Relaxed structures: Cmcm Fe3Al2Si4(001) on I4/mmm Ca4Sb2O(001)

3 cells of Fe3Al2Si4(001) on 3 of Ca4Sb2O(001), with [110] along [1-10]; the film is strained by +4.8% and −4.6% in the plane and +0.5% along its normal. The learned potential PET-MAD placed the film on the substrate, for up to three pairs of terminations. DFT then relaxed up to 6 Å on each side of the interface, with the rest of the substrate held and the rest of the film rigid, and the same atoms of each slab alone.

The interface (18 Al, 36 Ca, 27 Fe, 9 O, 18 Sb and 36 Si atoms), relaxed in r2SCAN+rVV10:
144
Lattice="4.679 4.679 0 -9.358 4.679 0 0 0 51.2" pbc="T T F"
Ca 0 0 6.88
Ca -4.679 4.679 6.88
Ca 0 4.679 6.88
Sb -2.343 2.341 7.116
Sb 2.336 2.341 7.116
Sb -2.343 7.02 7.116
O -4.679 4.677 9.349
O 0 4.677 9.349
O -4.679 9.356 9.349
Ca -4.678 2.338 9.406
Ca 0.001 2.338 9.406
Ca -7.02 4.676 9.405
Ca -2.341 4.676 9.405
Ca 2.338 4.676 9.405
Ca -4.678 7.017 9.406
Sb -2.34 2.34 11.673
Sb 2.34 2.339 11.673
Sb -2.34 7.018 11.673
Ca 0 0 12.095
Ca -4.679 4.679 12.095
Ca 0 4.679 12.095
Ca -2.34 2.34 14.849
Ca 2.34 2.339 14.849
Ca -2.34 7.018 14.849
Sb 0 0 15.271
Sb -4.679 4.679 15.271
Sb 0 4.679 15.271
Ca -4.679 2.34 17.535
O -2.34 2.34 17.535
Ca 0 2.339 17.535
O 2.34 2.339 17.535
Ca -7.019 4.679 17.535
Ca -2.34 4.679 17.535
Ca 2.339 4.679 17.535
Ca -4.679 7.018 17.535
O -2.34 7.018 17.535
Sb 0 0 19.799
Sb -4.679 4.679 19.799
Sb 0 4.679 19.799
Ca -2.34 2.34 20.222
Ca 2.34 2.339 20.222
Ca -2.34 7.018 20.222
Ca 0 0 22.976
Ca -4.679 4.679 22.976
Ca 0 4.679 22.976
Sb -2.34 2.34 23.398
Sb 2.34 2.339 23.398
Sb -2.34 7.018 23.398
O -0.024 4.675 25.385
O -9.344 4.68 25.52
Ca 0.004 2.358 25.582
Ca -7.045 4.691 25.614
Ca -2.342 4.673 25.596
Ca 2.325 4.679 25.621
Ca -0.011 6.97 25.564
O -4.715 4.684 25.678
Ca -4.707 7.045 25.7
Sb -2.369 2.331 27.676
Sb 2.327 2.434 27.984
Sb -2.275 7.004 28.017
Ca -4.753 4.475 28.197
Ca 0.084 0.245 28.543
Ca -0.083 4.43 28.6
Al -3.48 6.25 30.247
Al -2.97 2.248 30.27
Al 3.025 3.499 30.523
Fe 0.968 2.284 30.561
Fe -7.022 3.814 30.57
Fe -0.715 6.207 30.617
Si -4.898 3.693 31.071
Si 0.99 4.701 31.404
Si -0.987 3.267 31.592
Si -8.746 4.929 31.594
Si -6.577 6.001 31.639
Fe -1.481 0.979 31.77
Fe -2.926 4.486 31.766
Fe -4.537 7.399 31.959
Si -2.152 6.809 32.161
Al -3.422 2.164 32.958
Fe 0.72 2.269 33.079
Fe -7.104 4.121 33.147
Fe -0.718 5.288 33.089
Al 2.865 3.643 33.21
Al -4.794 5.28 33.235
Si -1.217 1.31 34.048
Si -2.625 4.424 34.101
Si -4.234 7.599 34.188
Si -0.412 3.61 34.549
Si -1.901 6.839 34.525
Si -8.304 5.285 34.594
Al 0.3 5.994 35.326
Al 1.792 2.897 35.44
Al -6.019 4.503 35.398
Fe -2.242 2.673 35.618
Fe 3.96 4.259 35.633
Fe -3.756 5.816 35.599
Si -0.508 1.686 36.852
Si -4.105 3.522 36.853
Fe 0.004 3.926 36.853
Si -2.068 4.806 36.852
Si 2.134 5.081 36.853
Fe -7.795 5.486 36.853
Si -5.664 6.641 36.853
Fe -1.556 7.045 36.853
Si -3.627 7.925 36.852
Fe -2.248 2.665 38.111
Fe 3.99 4.224 38.111
Fe -3.808 5.784 38.111
Al 1.777 2.891 38.264
Al -6.021 4.451 38.264
Al 0.218 6.011 38.264
Si -0.402 3.697 39.164
Si -8.2 5.257 39.164
Si -1.961 6.817 39.164
Si -1.117 1.307 39.535
Si -2.677 4.426 39.535
Si -4.237 7.545 39.535
Al -3.296 2.111 40.45
Al 2.942 3.67 40.45
Al -4.856 5.23 40.45
Fe 0.735 2.343 40.581
Fe -7.063 3.903 40.581
Fe -0.825 5.463 40.581
Fe -1.512 1.079 41.843
Si -1.042 3.316 41.839
Fe -3.071 4.199 41.843
Si -8.84 4.875 41.839
Si -2.601 6.435 41.839
Fe -4.631 7.318 41.843
Si -5.189 3.048 41.888
Si 1.05 4.608 41.888
Si -6.748 6.167 41.888
Fe 0.736 2.384 43.043
Fe -7.062 3.943 43.043
Fe -0.824 5.503 43.043
Al -3.298 2.094 43.395
Al 2.941 3.654 43.395
Al -4.857 5.213 43.395
Si -1.023 1.364 44.247
Si -2.583 4.483 44.247
Si -4.142 7.603 44.247
Si -0.088 3.908 44.363
Si -7.886 5.468 44.363
Si -1.648 7.028 44.363

The strained slab of Cmcm Fe3Al2Si4(001) alone (18 Al, 27 Fe and 36 Si atoms), relaxed in r2SCAN+rVV10:
81
Lattice="4.679 4.679 0 -9.358 4.679 0 0 0 26.88" pbc="T T F"
Al -3.223 2.115 6.446
Al 3.015 3.675 6.446
Al -4.783 5.235 6.446
Fe 0.837 2.467 6.718
Fe -6.961 4.027 6.718
Fe -0.723 5.586 6.718
Si -1.052 3.366 7.614
Si -8.851 4.925 7.614
Si -2.612 6.485 7.614
Si -5.182 3.04 7.712
Si 1.057 4.6 7.712
Si -6.742 6.159 7.712
Fe -1.519 1.111 7.885
Fe -3.078 4.23 7.885
Fe -4.638 7.35 7.885
Fe 0.715 2.349 9.123
Fe -7.083 3.908 9.123
Fe -0.845 5.468 9.123
Al -3.323 2.129 9.245
Al 2.916 3.689 9.245
Al -4.882 5.248 9.245
Si -1.129 1.337 10.141
Si -2.689 4.457 10.141
Si -4.249 7.576 10.141
Si -0.432 3.704 10.514
Si -8.23 5.264 10.514
Si -1.991 6.824 10.514
Al 1.755 2.9 11.427
Al -6.043 4.459 11.427
Al 0.196 6.019 11.427
Fe -2.262 2.697 11.624
Fe 3.977 4.256 11.624
Fe -3.822 5.816 11.624
Si -0.537 1.689 12.858
Si -4.134 3.524 12.86
Fe -0.025 3.929 12.859
Si -2.097 4.808 12.858
Si 2.105 5.084 12.86
Fe -7.824 5.488 12.859
Si -5.693 6.644 12.86
Fe -1.585 7.048 12.859
Si -3.656 7.927 12.858
Fe -2.277 2.667 14.117
Fe 3.961 4.227 14.117
Fe -3.837 5.787 14.117
Al 1.748 2.894 14.271
Al -6.05 4.454 14.271
Al 0.189 6.013 14.271
Si -0.431 3.7 15.171
Si -8.229 5.26 15.171
Si -1.99 6.819 15.171
Si -1.146 1.309 15.541
Si -2.706 4.428 15.541
Si -4.266 7.548 15.541
Al -3.325 2.113 16.456
Al 2.913 3.673 16.456
Al -4.885 5.232 16.456
Fe 0.706 2.346 16.588
Fe -7.092 3.906 16.588
Fe -0.854 5.465 16.588
Fe -1.541 1.082 17.85
Si -1.071 3.318 17.846
Fe -3.1 4.201 17.85
Si -8.869 4.878 17.846
Si -2.631 6.437 17.846
Fe -4.66 7.321 17.85
Si -5.218 3.05 17.894
Si 1.021 4.61 17.894
Si -6.778 6.17 17.894
Fe 0.707 2.386 19.05
Fe -7.091 3.946 19.05
Fe -0.853 5.505 19.05
Al -3.327 2.097 19.401
Al 2.912 3.656 19.401
Al -4.886 5.216 19.401
Si -1.052 1.367 20.254
Si -2.612 4.486 20.254
Si -4.171 7.605 20.254
Si -0.117 3.911 20.37
Si -7.915 5.471 20.37
Si -1.677 7.03 20.37

The interface (18 Al, 36 Ca, 27 Fe, 9 O, 18 Sb and 36 Si atoms), relaxed in r2SCAN+rVV10:
144
Lattice="4.679 4.679 0 -9.358 4.679 0 0 0 51.2" pbc="T T F"
Ca 0 0 6.581
Ca -4.679 4.679 6.581
Ca 0 4.679 6.581
Sb -2.343 2.341 6.817
Sb 2.336 2.341 6.817
Sb -2.343 7.02 6.817
Ca -4.678 2.338 9.107
Ca 0.001 2.338 9.107
Ca -7.02 4.676 9.106
O -4.679 4.677 9.05
Ca -2.341 4.676 9.106
O 0 4.677 9.05
Ca 2.338 4.676 9.106
Ca -4.678 7.017 9.107
O -4.679 9.356 9.05
Sb -2.34 2.34 11.374
Sb 2.34 2.339 11.374
Sb -2.34 7.018 11.374
Ca 0 0 11.796
Ca -4.679 4.679 11.796
Ca 0 4.679 11.796
Ca -2.34 2.34 14.55
Ca 2.34 2.339 14.55
Ca -2.34 7.018 14.55
Sb 0 0 14.972
Sb -4.679 4.679 14.972
Sb 0 4.679 14.972
Ca -4.679 2.34 17.237
O -2.34 2.34 17.237
Ca 0 2.339 17.237
O 2.34 2.339 17.237
Ca -7.019 4.679 17.237
Ca -2.34 4.679 17.237
Ca 2.339 4.679 17.237
Ca -4.679 7.018 17.237
O -2.34 7.018 17.237
Sb 0 0 19.501
Sb -4.679 4.679 19.501
Sb 0 4.679 19.501
Ca -2.34 2.34 19.923
Ca 2.34 2.339 19.923
Ca -2.34 7.018 19.923
Ca 0 0 22.677
Ca -4.679 4.679 22.677
Ca 0 4.679 22.677
Sb -2.34 2.34 23.099
Sb 2.34 2.339 23.099
Sb -2.34 7.018 23.099
O -4.671 4.642 25.051
O 0.011 4.704 25.058
Ca -0.006 2.398 25.277
Ca -6.975 4.64 25.281
O -9.338 4.679 25.328
Ca 2.323 4.716 25.258
Ca -4.656 6.948 25.279
Ca -4.654 2.328 25.374
Ca -2.328 4.652 25.368
Sb -6.966 6.986 27.383
Sb -2.241 2.397 27.669
Sb -2.47 6.941 27.709
Ca 4.611 4.692 27.766
Ca 0.473 4.55 28.609
Ca -4.84 4.383 28.75
Si 2.621 2.695 29.953
Si -1.425 6.078 30.104
Si -7.791 4.844 30.195
Al -2.131 3.595 30.494
Al -0.687 0.904 30.915
Al -3.832 7.06 30.917
Fe -4.471 2.539 31.249
Fe 1.883 4.296 31.266
Fe -6.024 5.727 31.279
Si -4.066 4.727 32.041
Si -2.593 1.783 32.306
Si 1.486 2.074 32.3
Si 0.039 5.177 32.325
Fe -0.532 2.992 32.427
Si -6.171 3.598 32.397
Fe -2.05 6.023 32.405
Si -5.752 8.004 32.425
Fe -8.251 4.437 32.451
Fe -4.484 2.564 33.717
Fe 1.737 4.171 33.724
Fe -6.066 5.715 33.701
Al -0.721 0.842 33.806
Al -2.338 3.953 33.797
Al -3.854 6.992 33.794
Si -0.12 3.15 34.713
Si -7.91 4.676 34.729
Si -1.663 6.245 34.728
Si 2.147 2.385 35.097
Si -5.635 3.951 35.096
Si 0.592 5.502 35.129
Al -3.459 3.149 36.029
Al 2.78 4.709 36.029
Al -5.019 6.268 36.029
Fe 0.312 1.365 36.179
Fe -1.247 4.484 36.179
Fe -2.807 7.604 36.179
Si -1.544 2.217 37.44
Fe 2.565 2.621 37.44
Si 0.493 3.5 37.439
Fe -5.234 4.181 37.44
Si -7.305 5.06 37.439
Si -3.103 5.336 37.44
Fe 1.005 5.74 37.44
Si -1.066 6.62 37.439
Si -4.663 8.455 37.44
Fe 0.313 1.36 38.698
Fe -1.247 4.479 38.698
Fe -2.807 7.598 38.698
Al -3.46 3.146 38.851
Al 2.779 4.706 38.851
Al -5.02 6.265 38.851
Si 2.159 2.393 39.755
Si -5.64 3.953 39.755
Si 0.599 5.512 39.755
Si -0.12 3.12 40.138
Si -7.919 4.679 40.138
Si -1.68 6.239 40.138
Al -0.749 0.798 41.058
Al -2.308 3.917 41.058
Al -3.868 7.036 41.058
Fe -4.503 2.595 41.155
Fe 1.736 4.155 41.155
Fe -6.063 5.715 41.155
Fe -0.501 2.903 42.416
Fe -8.3 4.463 42.416
Fe -2.061 6.022 42.416
Si 1.556 2.05 42.548
Si -6.242 3.61 42.548
Si -0.003 5.17 42.548
Si -2.606 1.736 42.574
Si -4.165 4.855 42.574
Si -5.725 7.974 42.574
Fe -4.462 2.655 43.602
Fe 1.776 4.215 43.602
Fe -6.022 5.775 43.602
Al -0.692 0.794 44.019
Al -2.251 3.914 44.019
Al -3.811 7.033 44.019
Si 0.127 3.153 44.711
Si -7.671 4.713 44.711
Si -1.432 6.273 44.711

The strained slab of Cmcm Fe3Al2Si4(001) alone (18 Al, 27 Fe and 36 Si atoms), relaxed in r2SCAN+rVV10:
81
Lattice="4.679 4.679 0 -9.358 4.679 0 0 0 28" pbc="T T F"
Si -7.706 4.502 6.699
Si -1.418 6.311 6.723
Si -6.534 7.299 6.682
Al -0.531 0.747 7.388
Al -2.255 3.951 7.388
Al -3.792 6.87 7.495
Fe 1.955 4.274 7.8
Fe -4.42 2.62 7.919
Fe -5.999 5.545 7.851
Si -2.458 1.753 8.657
Si 1.602 2.054 8.838
Si -6.292 3.449 8.931
Si 0.155 5.167 8.89
Fe -0.455 2.948 9.011
Si -4.146 4.731 8.992
Si -5.665 8.032 9.029
Fe -8.24 4.476 9.091
Fe -1.969 5.866 9.089
Fe -4.451 2.523 10.327
Fe 1.803 4.1 10.299
Fe -6.015 5.684 10.294
Al -0.718 0.842 10.406
Al -2.258 3.824 10.425
Al -3.773 6.987 10.389
Si -0.041 3.109 11.309
Si -7.877 4.646 11.33
Si -1.619 6.177 11.343
Si 2.208 2.34 11.715
Si -5.597 3.901 11.693
Si 0.656 5.46 11.713
Al -3.401 3.104 12.639
Al 2.838 4.664 12.639
Al -4.96 6.224 12.639
Fe 0.37 1.32 12.79
Fe -1.189 4.44 12.79
Fe -2.749 7.559 12.79
Si 0.551 3.456 14.049
Fe -5.176 4.136 14.05
Si -7.247 5.015 14.049
Fe 1.063 5.695 14.05
Si -1.009 6.575 14.049
Fe -6.735 7.255 14.05
Si -1.486 2.172 14.05
Si -3.045 5.291 14.05
Si -4.605 8.41 14.05
Fe 0.371 1.315 15.308
Fe -1.189 4.434 15.308
Fe -2.749 7.553 15.308
Al -3.402 3.101 15.461
Al 2.837 4.661 15.461
Al -4.962 6.221 15.461
Si 2.216 2.348 16.365
Si -5.582 3.908 16.365
Si 0.657 5.468 16.365
Si -0.063 3.075 16.748
Si -7.861 4.635 16.748
Si -1.622 6.194 16.748
Al -0.691 0.753 17.669
Al -2.25 3.872 17.669
Al -3.81 6.991 17.669
Fe -4.445 2.551 17.765
Fe 1.794 4.11 17.765
Fe -6.005 5.67 17.765
Fe -0.443 2.858 19.027
Fe -8.242 4.418 19.027
Fe -2.003 5.978 19.027
Si -2.548 1.691 19.184
Si 1.614 2.005 19.158
Si -6.184 3.565 19.158
Si -4.107 4.81 19.184
Si 0.055 5.125 19.158
Si -5.667 7.929 19.184
Fe -4.404 2.611 20.212
Fe 1.834 4.17 20.212
Fe -5.964 5.73 20.212
Al -0.634 0.75 20.629
Al -2.193 3.869 20.629
Al -3.753 6.988 20.629
Si 0.185 3.108 21.321
Si -7.613 4.668 21.321
Si -1.374 6.228 21.321

The interface (18 Al, 36 Ca, 27 Fe, 9 O, 18 Sb and 36 Si atoms), relaxed in r2SCAN+rVV10:
144
Lattice="4.679 4.679 0 -9.358 4.679 0 0 0 51.2" pbc="T T F"
Ca 0 0 6.722
Ca -4.679 4.679 6.722
Ca 0 4.679 6.722
Sb -2.343 2.341 6.958
Sb 2.336 2.341 6.958
Sb -2.343 7.02 6.958
Ca -4.678 2.338 9.249
Ca 0.001 2.338 9.249
Ca -7.02 4.676 9.248
O -4.679 4.677 9.191
Ca -2.341 4.676 9.248
O 0 4.677 9.191
Ca 2.338 4.676 9.248
Ca -4.678 7.017 9.249
O -4.679 9.356 9.191
Sb -2.34 2.34 11.516
Sb 2.34 2.339 11.516
Sb -2.34 7.018 11.516
Ca 0 0 11.938
Ca -4.679 4.679 11.938
Ca 0 4.679 11.938
Ca -2.34 2.34 14.692
Ca 2.34 2.339 14.692
Ca -2.34 7.018 14.692
Sb 0 0 15.114
Sb -4.679 4.679 15.114
Sb 0 4.679 15.114
Ca -4.679 2.34 17.378
O -2.34 2.34 17.378
Ca 0 2.339 17.378
O 2.34 2.339 17.378
Ca -7.019 4.679 17.378
Ca -2.34 4.679 17.378
Ca 2.339 4.679 17.378
Ca -4.679 7.018 17.378
O -2.34 7.018 17.378
Sb 0 0 19.642
Sb -4.679 4.679 19.642
Sb 0 4.679 19.642
Ca -2.34 2.34 20.064
Ca 2.34 2.339 20.064
Ca -2.34 7.018 20.064
Ca 0 0 22.818
Ca -4.679 4.679 22.818
Ca 0 4.679 22.818
Sb -2.34 2.34 23.24
Sb 2.34 2.339 23.24
Sb -2.34 7.018 23.24
O -4.674 4.711 25.183
Ca -4.659 2.386 25.422
Ca -2.37 4.667 25.428
O -4.685 9.34 25.392
Ca -0.029 2.306 25.457
Ca -6.991 4.703 25.496
O 0 4.653 25.47
Ca 2.338 4.688 25.455
Ca -4.676 7.011 25.506
Sb -2.417 2.355 27.637
Sb -2.252 7.098 27.685
Sb -6.961 6.903 27.905
Ca -0.085 4.662 27.966
Ca -0.201 0.164 28.364
Ca -4.42 4.677 28.769
Si -1.679 7.244 30.231
Si -7.084 6.189 30.616
Si 0.657 4.61 30.704
Si -0.319 2.195 30.756
Si -1.965 4.895 30.891
Si -3.783 8.228 30.889
Al -2.774 2.636 31.621
Al 3.383 4.236 31.695
Fe -6.392 4.295 31.702
Al -4.319 5.876 31.762
Fe -0.37 6.358 31.916
Fe 1.353 2.959 32.119
Si -8.128 5.476 32.941
Si -4.629 3.686 33.148
Si -0.57 3.91 33.07
Si 1.511 5.233 33.115
Fe -0.917 1.621 33.163
Fe -2.55 4.854 33.238
Si -2.086 7.108 33.271
Fe -4.186 8.016 33.262
Si -6.232 6.869 33.403
Fe -6.515 4.576 34.402
Fe 1.242 3.068 34.528
Fe -0.267 6.035 34.469
Al -2.74 2.724 34.556
Al -4.304 5.87 34.613
Al 3.451 4.386 34.658
Si -0.561 1.981 35.495
Si -2.142 5.066 35.503
Si -3.695 8.217 35.503
Si 0.113 4.351 35.938
Si -7.666 5.918 35.853
Si -1.421 7.454 35.851
Al -3.925 1.987 36.813
Al 2.314 3.547 36.813
Al -5.485 5.107 36.813
Fe -0.154 0.204 36.964
Fe -1.713 3.323 36.964
Fe -3.273 6.442 36.964
Si -2.01 1.055 38.225
Si 0.027 2.339 38.223
Fe -5.7 3.019 38.224
Si -7.771 3.898 38.223
Si -3.57 4.174 38.225
Fe 0.539 4.579 38.224
Si -1.533 5.458 38.223
Fe -7.26 6.138 38.224
Si -5.129 7.294 38.225
Fe -0.154 0.198 39.482
Fe -1.713 3.317 39.482
Fe -3.273 6.437 39.482
Al -3.926 1.984 39.635
Al 2.312 3.544 39.635
Al -5.486 5.104 39.635
Si 0.144 4.36 40.547
Si -7.655 5.919 40.547
Si -1.416 7.479 40.547
Si -0.563 1.972 40.926
Si -2.123 5.091 40.926
Si -3.682 8.211 40.926
Al -2.763 2.759 41.796
Al 3.476 4.318 41.796
Al -4.322 5.878 41.796
Fe 1.266 2.996 41.946
Fe -6.532 4.556 41.946
Fe -0.294 6.116 41.946
Fe -0.956 1.74 43.174
Fe -2.516 4.859 43.174
Fe -4.075 7.978 43.174
Si -4.634 3.672 43.296
Si 1.604 5.232 43.296
Si -6.194 6.792 43.296
Si -0.489 3.994 43.537
Si -8.287 5.553 43.537
Si -2.049 7.113 43.537
Fe 1.405 3.099 44.381
Fe -6.394 4.659 44.381
Fe -0.155 6.219 44.381
Al -2.671 2.75 44.574
Al 3.567 4.309 44.574
Al -4.231 5.869 44.574

The strained slab of Cmcm Fe3Al2Si4(001) alone (18 Al, 27 Fe and 36 Si atoms), relaxed in r2SCAN+rVV10:
81
Lattice="4.679 4.679 0 -9.358 4.679 0 0 0 28" pbc="T T F"
Si -1.541 7.368 6.822
Si 0.43 4.669 7.343
Si -1.993 5.032 7.345
Si -0.393 2.015 7.362
Si -3.752 8.233 7.382
Si -7.008 6.117 7.455
Al -2.755 2.742 8.176
Al 3.438 4.299 8.214
Al -4.306 5.855 8.237
Fe -6.517 4.25 8.481
Fe -0.352 6.398 8.533
Fe 1.316 3.043 8.559
Si -8.191 5.542 9.635
Si -0.508 3.982 9.716
Si 1.547 5.299 9.659
Fe -0.926 1.705 9.757
Si -4.626 3.692 9.754
Fe -2.537 4.833 9.801
Fe -4.11 8.025 9.824
Si -6.196 6.897 9.892
Si -2.084 7.072 9.899
Fe -6.507 4.606 11.019
Fe 1.273 3.027 11.053
Fe -0.247 6.063 11.054
Al -2.735 2.745 11.162
Al 3.474 4.395 11.2
Al -4.291 5.883 11.171
Si -0.554 1.985 12.077
Si -2.124 5.079 12.08
Si -3.687 8.221 12.087
Si -1.41 7.47 12.441
Si 0.14 4.348 12.492
Si -7.658 5.921 12.461
Al -3.909 1.994 13.387
Al 2.33 3.554 13.387
Al -5.469 5.114 13.387
Fe -0.138 0.21 13.538
Fe -1.698 3.33 13.538
Fe -3.257 6.449 13.538
Si -1.994 1.062 14.798
Si 0.043 2.346 14.797
Fe -5.684 3.026 14.798
Si -7.755 3.905 14.797
Si -3.554 4.181 14.798
Fe 0.555 4.585 14.798
Si -1.517 5.465 14.797
Fe -7.244 6.145 14.798
Si -5.113 7.3 14.798
Fe -0.138 0.205 16.056
Fe -1.697 3.324 16.056
Fe -3.257 6.443 16.056
Al -3.91 1.991 16.209
Al 2.328 3.551 16.209
Al -5.47 5.111 16.209
Si 0.16 4.366 17.121
Si -7.639 5.926 17.121
Si -1.4 7.486 17.121
Si -0.547 1.979 17.5
Si -2.107 5.098 17.5
Si -3.666 8.218 17.5
Al -2.747 2.765 18.369
Al 3.492 4.325 18.369
Al -4.306 5.885 18.369
Fe 1.282 3.003 18.52
Fe -6.516 4.563 18.52
Fe -0.278 6.122 18.52
Fe -0.94 1.746 19.748
Fe -2.5 4.866 19.748
Fe -4.059 7.985 19.748
Si -4.618 3.679 19.87
Si 1.62 5.239 19.87
Si -6.178 6.799 19.87
Si -0.473 4 20.111
Si -8.271 5.56 20.111
Si -2.033 7.12 20.111
Fe 1.421 3.106 20.955
Fe -6.378 4.666 20.955
Fe -0.139 6.225 20.955
Al -2.655 2.756 21.147
Al 3.583 4.316 21.147
Al -4.215 5.876 21.147
